Relaxed surfaces of Ca3MgZn6N6F2 (R3m)

Miller indices refer to the conventional cell with roughly a = 3.4 Å, c = 63.4 Å. A slab's termination, or an adsorbate's site, needn't be the most stable one. Unless it was free, the lattice is the bulk crystal's, which may come from another functional.

A (0001) slab (3 Ca, 2 F, 1 Mg, 6 N and 6 Zn atoms), relaxed in r2SCAN with the first 10 atoms held:
18
Lattice="3.4387 0 0 -1.7193 2.978 0 0 0 34.5056" pbc="T T F"
Zn 1.719 0.993 12.317
N 0 0 12.92
Ca 0 1.985 14.48
N 1.719 0.993 16.044
Zn 0 0 16.644
Zn 1.719 0.993 18.303
N 0 0 18.91
Mg 0 1.985 20.241
N 1.719 0.993 21.573
Zn 0 0 22.179
F 0 0 7.484
Ca 0 1.985 8.497
N 1.719 0.993 10.06
Zn 0 0 10.67
Zn 1.719 0.993 23.833
N 0 0 24.442
Ca 0 1.985 26.006
F 1.719 0.993 27.02

A (11-20) slab (18 Ca, 12 F, 6 Mg, 36 N and 36 Zn atoms), relaxed in r2SCAN with the first 36 atoms held:
108
Lattice="5.9559 0 0 1.9853 21.2278 0 0 0 23.6167" pbc="T T F"
Ca 5.956 0.026 10.949
N 1.985 1.593 10.949
Zn 3.971 2.201 10.949
Zn 1.985 3.849 10.949
N 3.971 4.452 10.949
Ca 5.956 6.012 10.949
N 1.985 7.576 10.949
Zn 3.971 8.176 10.949
Zn 1.985 9.835 10.949
N 3.971 10.442 10.949
Mg 5.956 11.773 10.949
N 1.985 13.105 10.949
Zn 3.971 13.711 10.949
Zn 1.985 15.365 10.949
N 3.971 15.975 10.949
Ca 5.956 17.541 10.949
F 1.985 18.528 10.949
F 5.956 20.27 10.949
Ca 2.978 0.026 12.668
N 4.963 1.593 12.668
Zn 0.993 2.201 12.668
Zn 4.963 3.849 12.668
N 0.993 4.452 12.668
Ca 2.978 6.012 12.668
N 4.963 7.576 12.668
Zn 0.993 8.176 12.668
Zn 4.963 9.835 12.668
N 0.993 10.442 12.668
Mg 2.978 11.773 12.668
N 4.963 13.105 12.668
Zn 6.949 13.711 12.668
Zn 4.963 15.365 12.668
N 6.949 15.975 12.668
Ca 2.978 17.541 12.668
F 4.963 18.528 12.668
F 2.978 20.27 12.668
F 1.841 18.348 7.134
F 6.09 20.461 7.109
Ca 0.158 0.138 7.309
Ca 5.807 17.371 7.309
Ca 5.953 6.02 7.452
N 2.007 1.677 7.596
N 3.996 4.34 7.599
N 1.99 7.741 7.566
Zn 2.065 9.788 7.606
Zn 3.868 13.763 7.616
N 3.947 15.829 7.563
Zn 3.924 2.302 7.717
Zn 2.066 3.716 7.696
Zn 3.901 8.344 7.705
N 4.018 10.41 7.709
N 1.921 13.157 7.716
Zn 2.053 15.232 7.744
Mg 5.952 11.781 7.854
Ca 2.866 17.695 8.984
F 5.01 18.545 9.007
F 2.938 20.224 9.03
Ca 5.081 21.089 8.975
Ca 2.982 6.02 9.078
N 5.019 1.474 9.178
N 0.976 4.56 9.175
N 5.003 7.487 9.175
Zn 0.992 8.14 9.249
Mg 2.966 11.777 9.159
N 4.962 13.086 9.247
N 6.885 16.081 9.173
Zn 0.996 2.086 9.274
Zn 5.02 3.913 9.272
Zn 5.002 9.831 9.339
N 0.981 10.47 9.252
Zn 6.887 13.736 9.346
Zn 4.925 15.432 9.26
Zn 3.974 2.086 14.343
Zn 2.042 3.913 14.345
Zn 2.024 9.831 14.278
Zn 3.909 13.736 14.271
N 2.041 1.474 14.439
N 3.954 4.56 14.441
N 2.025 7.487 14.442
Zn 3.97 8.14 14.368
N 3.959 10.47 14.365
N 1.984 13.086 14.369
Zn 1.947 15.432 14.357
N 3.907 16.081 14.443
Ca 5.959 6.02 14.539
Mg 5.944 11.777 14.457
Ca 5.844 17.695 14.633
F 2.032 18.545 14.609
F 5.916 20.224 14.587
Ca 2.103 21.089 14.642
Mg 2.974 11.781 15.763
Zn 0.946 2.302 15.9
Zn 5.044 3.716 15.92
Zn 0.923 8.344 15.911
N 1.04 10.41 15.907
N 4.899 13.157 15.9
Zn 5.031 15.232 15.873
N 4.985 1.677 16.021
N 1.018 4.34 16.017
Zn 5.043 9.788 16.01
Zn 6.846 13.763 16
N 4.968 7.741 16.051
N 6.925 15.829 16.054
Ca 2.975 6.02 16.164
Ca 3.135 0.138 16.308
Ca 2.829 17.371 16.308
F 4.819 18.348 16.482
F 3.112 20.461 16.508

A (1 0 -1 22) slab (15 Ca, 10 F, 5 Mg, 30 N and 30 Zn atoms), relaxed in r2SCAN with the first 46 atoms held:
90
Lattice="3.4387 0 0 0 30.4555 0 0 0 29.6843" pbc="T T F"
N 0 4.991 11.924
Zn 1.719 11.982 11.853
N 0 13.119 12.108
N 0 27.001 12.068
N 1.719 2.282 13.287
N 1.719 24.296 13.426
Zn 0 3.412 13.549
N 1.719 10.407 13.474
Ca 0 0.48 13.717
Zn 0 5.992 13.743
Mg 0 8.766 13.738
Zn 0 11.54 13.731
F 1.719 18.457 13.737
Zn 0 25.432 13.682
Ca 0 17.057 13.753
Zn 0 14.117 13.929
F 1.719 21.095 13.872
Ca 0 22.492 13.858
Zn 0 28.004 13.884
N 1.719 7.126 14
N 1.719 29.136 14.144
N 1.719 15.254 14.183
N 0 4.417 15.363
N 0 12.542 15.549
N 0 26.431 15.502
Zn 1.719 5.547 15.624
Ca 1.719 2.616 15.792
Zn 1.719 8.127 15.819
Mg 1.719 10.901 15.813
Zn 1.719 13.676 15.807
Ca 1.719 19.192 15.828
F 0 20.592 15.813
Zn 1.719 27.567 15.758
F 0 23.23 15.947
Ca 1.719 24.628 15.934
Zn 1.719 16.252 16.005
Zn 1.719 30.14 15.959
N 0 9.262 16.076
N 0 0.816 16.219
N 0 17.389 16.259
N 1.719 6.553 17.439
N 1.719 14.677 17.625
N 1.719 28.567 17.578
Zn 0 7.683 17.7
Zn 0 29.703 17.833
Ca 0 4.751 17.868
F 0 11.876 7.395
Ca 1.719 10.428 7.556
Zn 1.719 7.65 8.039
N 0 8.743 8.001
N 1.719 6.19 9.464
Ca 0 12.753 9.541
F 1.719 14.161 9.525
Mg 0 4.643 9.706
Zn 0 7.267 9.794
Zn 0 9.839 9.842
Zn 0 1.868 9.86
N 1.719 2.952 9.871
N 1.719 10.959 9.978
N 0 0.187 11.183
Zn 1.719 1.175 11.54
N 0 8.332 11.498
Ca 1.719 28.749 11.518
F 0 16.313 11.605
Zn 1.719 3.808 11.705
Mg 1.719 6.596 11.745
Zn 1.719 9.411 11.712
Ca 1.719 14.924 11.677
Zn 1.719 25.863 12.051
Zn 0 15.819 17.663
Zn 0 10.334 17.788
Mg 0 12.99 17.833
Zn 0 1.816 18
Ca 0 26.766 18.018
N 1.719 11.351 18.108
F 1.719 25.377 18.084
N 1.719 2.943 18.273
N 0 8.676 19.543
Zn 1.719 9.749 19.477
N 0 0.313 19.708
Zn 1.719 1.458 19.872
Zn 1.719 4.058 19.994
Ca 1.719 6.932 20.06
Ca 1.719 28.974 20.145
F 0 27.562 20.161
N 0 5.116 20.344
N 1.719 2.522 21.734
Zn 0 3.619 21.725
Ca 0 0.827 22.144
F 1.719 29.836 22.295

A (1 0 -1 10) slab (12 Ca, 8 F, 4 Mg, 24 N and 24 Zn atoms), relaxed in r2SCAN with the first 31 atoms held:
72
Lattice="3.4387 0 0 0 23.4341 0 0 0 25.2299" pbc="T T F"
Zn 1.719 9.293 10.725
Ca 0 15.889 10.928
N 0 20.739 10.852
N 1.719 3.992 11.012
Ca 1.719 22.573 11.09
N 1.719 17.729 11.164
N 0 0.976 11.327
Mg 0 5.618 11.347
N 0 10.266 11.366
Ca 1.719 12.105 11.602
N 1.719 7.246 11.682
Zn 0 18.7 11.805
Zn 1.719 1.94 11.972
F 0 13.419 12.083
Zn 0 8.215 12.325
Zn 0 21.034 12.905
Zn 1.719 4.284 13.067
F 0 15.839 13.143
Zn 0 10.555 13.422
N 1.719 22.001 13.549
Ca 1.719 17.15 13.626
N 0 5.254 13.71
Ca 0 0.401 13.787
N 0 18.99 13.861
N 1.719 2.238 14.024
Mg 1.719 6.88 14.045
N 1.719 11.528 14.063
Ca 0 13.366 14.299
N 0 8.508 14.38
Zn 1.719 19.962 14.503
Zn 0 3.202 14.669
F 0 13.349 7.448
Zn 0 18.526 7.799
Zn 1.719 1.823 7.963
Ca 1.719 14.667 8.022
N 1.719 19.556 8.105
Ca 0 21.405 8.22
Zn 0 7.983 8.294
N 0 2.818 8.366
N 0 16.53 8.448
N 1.719 9.01 8.619
N 1.719 23.22 8.611
Ca 0 10.825 8.717
Mg 1.719 4.474 8.783
N 0 6.029 9.055
Zn 1.719 17.337 9.155
Zn 0 0.608 9.315
F 1.719 12.097 9.312
Zn 1.719 6.909 9.714
Zn 1.719 19.808 10.158
F 1.719 14.577 10.281
Zn 0 3.001 10.394
Zn 1.719 9.496 15.011
F 1.719 14.668 14.963
Zn 1.719 22.392 15.538
Zn 0 5.585 15.685
F 1.719 17.171 15.917
Zn 1.719 11.894 16.092
N 0 23.244 16.247
N 1.719 6.452 16.333
Ca 0 18.45 16.497
Ca 1.719 1.607 16.617
Mg 0 8.019 16.622
N 1.719 20.263 16.601
N 0 3.456 16.751
N 0 12.689 16.795
Zn 0 21.287 16.942
N 1.719 9.654 17.031
Zn 1.719 4.465 17.074
Ca 1.719 14.55 17.228
Zn 0 10.667 17.431
F 0 15.859 17.792
